Relaxed structures from a DFT study of these cases:
- an O vacancy near the interface of amorphous SiO2 on amorphous InGaZnO4
- an O vacancy with 2 N in place of 2 O beside it near the interface of amorphous SiO2 on amorphous InGaZnO4

They can include metastable forms and reference structures, such as a clean host or a free molecule. Learned potentials proposed many of the starting structures, and made any amorphous part.

A periodic cell (Ga20In20N2O147Si35Zn20), relaxed in HSE06:
244
Lattice="11 0 0 0 11 0 0 0 26.3236" pbc="T T T"
O 4.753 10.316 0.038
Si 9.292 10.085 0.083
O 7.601 9.976 0.172
O 9.739 0.553 0.396
O 6.733 1.916 0.411
O 1.565 7.505 0.505
Zn 8.836 2.149 0.646
O 4.664 3.753 0.615
Zn 0.447 5.824 0.597
Ga 6.274 0.181 0.708
O 2.184 2.501 0.753
O 2.113 10.45 0.807
In 5.406 5.801 0.878
O 9.534 6.044 1.008
O 6.677 7.44 1.09
O 9.998 9.051 1.139
In 8.639 7.605 1.89
Ga 0.945 8.758 1.892
Zn 3.024 3.898 1.986
In 1.919 1.021 2.203
O 9.071 3.236 2.204
O 1.087 4.761 2.185
O 6.066 10.838 2.47
O 4.348 5.452 2.654
Zn 4.626 9.443 2.667
O 2.718 8.504 2.81
Ga 10.716 3.643 2.853
O 10.984 7.525 3.071
O 0.754 10.286 3.132
O 6.033 2.896 3.179
O 0.482 2.049 3.325
O 3.526 10.972 3.323
O 3.186 2.543 3.417
Zn 7.89 2.556 3.538
O 8.2 8.615 3.639
Zn 3.7 7.041 3.698
Ga 5.603 4.572 3.769
Zn 7.437 10.368 3.834
O 7.063 5.688 3.879
Zn 0.828 5.95 3.895
In 5.043 1.271 3.99
Ga 2.268 9.878 4.135
O 5.163 8.278 4.178
O 8.596 0.877 4.264
O 10.354 4.603 4.44
In 10.676 0.658 4.663
Zn 6.874 7.478 4.786
In 9.999 8.23 4.768
O 2.453 6.231 4.918
Ga 2.567 2.251 5.139
O 6.183 10.972 5.235
O 1.779 0.6 5.407
O 4.823 4.677 5.429
In 8.434 5.015 5.355
O 7.361 3.22 5.556
O 2.716 9.087 5.688
O 10.551 9.895 5.745
O 8.646 7.018 5.817
O 4.261 1.933 5.909
Zn 5.067 9.424 5.871
O 1.813 3.676 6
O 0.268 7.088 6.089
Zn 10.888 3.7 6.231
Ga 3.143 4.981 6.219
O 10.174 1.898 6.316
In 7.984 1.306 6.372
Ga 1.99 7.585 6.467
Ga 5.64 3.579 6.736
O 6.24 8.022 6.791
O 9.528 4.827 7.224
In 2.074 10.573 7.257
O 3.222 6.481 7.364
Ga 10.078 6.666 7.469
O 4.287 10.25 7.506
O 8.133 10.538 7.495
O 6.188 1.952 7.601
Zn 10.031 9.923 7.624
Ga 4.572 1.072 7.664
O 3.918 3.982 7.731
O 6.6 4.952 7.655
Zn 5.325 6.555 7.794
Ga 7.551 8.799 7.832
O 1.72 8.658 8.14
O 9.266 8.158 8.222
O 2.837 1.353 8.349
O 0.383 0.036 8.429
Zn 10.491 1.768 8.36
O 8.564 2.259 8.387
Ga 7.999 4.067 8.573
Ga 2.592 3.153 8.672
O 0.485 6.207 8.723
O 0.735 3.326 8.804
O 4.575 7.604 9.329
Ga 6.973 1.489 9.396
In 2.364 7.035 9.374
O 5.173 0.745 9.614
Ga 10.854 4.749 9.612
O 6.87 9.001 9.556
In 4.832 9.659 9.558
O 9.015 5.061 9.756
Zn 1.009 9.673 9.921
O 6.887 3.272 10.02
O 3.372 3.163 10.416
O 2.99 10.076 10.566
O 10.308 10.179 10.747
In 3.19 1.098 10.839
Zn 5.231 3.844 10.844
O 3.41 5.859 10.785
In 8.347 9.623 10.84
O 7.689 0.644 10.866
Ga 4.925 6.884 11.024
O 6.251 5.671 11.135
O 1.425 8.063 11.052
O 9.825 2.308 11.219
O 0.492 5.015 11.337
Ga 8.102 5.658 11.304
Ga 10.603 0.74 11.719
Zn 2.456 4.465 11.677
O 9.003 7.212 11.691
O 1.326 1.329 11.821
In 7.852 2.564 11.965
O 4.744 8.401 12.068
In 0.091 6.969 12.207
O 5.766 2.572 12.364
Zn 10.468 3.744 12.436
O 8.607 4.442 12.541
In 2.698 8.807 12.73
O 7.541 9.38 12.734
O 3.668 1.096 12.882
O 9.941 10.9 13.311
O 1.958 6.846 13.376
Si 5.128 1.524 13.465
N 2.489 4.082 13.539
Ga 5.748 9.195 13.484
O 5.973 0.13 13.563
Zn 8.47 7.858 13.55
Zn 7.944 0.072 13.682
O 10.365 8.263 13.717
In 1.908 1.971 13.807
O 1.357 10 13.766
O 10.842 2.55 13.935
O 8.26 1.935 14.031
Si 10.815 9.767 14.123
O 0.068 5.417 14.181
Si 1.845 5.508 14.317
O 4.076 9.256 14.441
O 6.658 7.881 14.526
O 6.031 5.288 14.651
O 4.929 2.279 14.848
In 4.323 4.207 14.779
Si 9.55 2.413 14.897
O 8.51 6.305 15.058
Si 9.832 5.352 15.296
Si 6.827 6.471 15.321
O 9.264 3.88 15.519
N 2.825 5.603 15.684
O 10.255 9.913 15.659
O 2.051 1.792 15.811
Si 4.09 9.638 16.03
O 9.855 1.444 16.151
O 5.36 10.609 16.25
O 7.865 10.857 16.485
O 10.645 5.864 16.561
O 2.761 10.358 16.576
Si 9.487 10.95 16.629
O 6.491 6.693 16.9
O 4.391 8.329 16.902
Si 2.408 0.884 17.053
O 4.176 3.828 17.108
Si 6.455 0.247 17.222
Si 3.179 5.185 17.251
O 6.186 1.844 17.381
Si 5.251 7.293 17.775
O 3.672 1.423 17.939
Si 4.815 2.545 17.924
O 1.777 4.922 18.04
Si 0.265 5.524 17.982
O 1.206 0.86 18.134
O 4.171 6.138 18.129
O 9.905 10.663 18.157
O 10.288 4.478 18.702
O 0.256 6.986 18.652
O 6.42 10.578 18.698
Si 10.91 0.599 19.022
O 5.877 8.024 19.098
O 10.047 1.928 19.342
O 5.208 3.09 19.397
O 2.451 8.028 19.722
Si 5.859 9.519 19.773
Si 10.21 3.417 19.901
Si 1.023 7.327 20.002
O 4.309 9.812 20.161
O 0.342 10.931 20.417
O 3.038 3.955 20.536
Si 4.628 3.816 20.698
O 0.561 3.438 20.775
O 8.954 3.865 20.822
O 1.258 5.964 20.808
O 5.212 5.319 20.868
O 0.125 8.347 20.85
Si 3.306 8.781 20.873
Si 1.687 4.477 21.214
O 6.648 9.677 21.174
Si 0.65 9.753 21.455
O 4.084 7.644 21.738
O 2.24 9.614 21.771
O 4.955 2.961 22.022
Si 5.011 6.367 22.079
Si 8.757 3.874 22.414
O 6.492 6.88 22.425
Si 6.712 10.291 22.692
O 6.015 0.75 22.798
O 7.481 2.981 22.778
O 1.873 4.566 22.806
O 8.924 8.025 22.815
O 10.835 9.963 22.814
Si 6.027 2.334 23.042
O 8.552 5.38 23.041
O 8.292 10.563 22.977
O 10.127 3.368 23.089
Si 7.88 6.864 23.212
O 4.335 5.531 23.319
Si 9.414 9.485 23.38
O 6.095 9.305 23.791
Si 2.903 5.041 23.936
O 5.606 2.711 24.562
Si 10.581 3.456 24.642
O 2.36 6.369 24.703
O 7.619 6.939 24.816
O 0.753 2.374 24.872
O 2.988 3.726 24.885
O 9.606 9.418 24.969
O 2.984 0.933 25.125
O 2.833 9.101 25.067
O 10.908 4.96 25.185
O 9.165 3.208 25.417
Si 2.26 2.377 25.466
In 6.214 8.451 25.612
In 8.698 5.282 25.658
Si 2.758 7.59 25.694
Si 3.152 10.486 25.889
Si 5.912 3.189 26.077
O 6.814 4.559 26.151
O 4.314 7.287 26.158
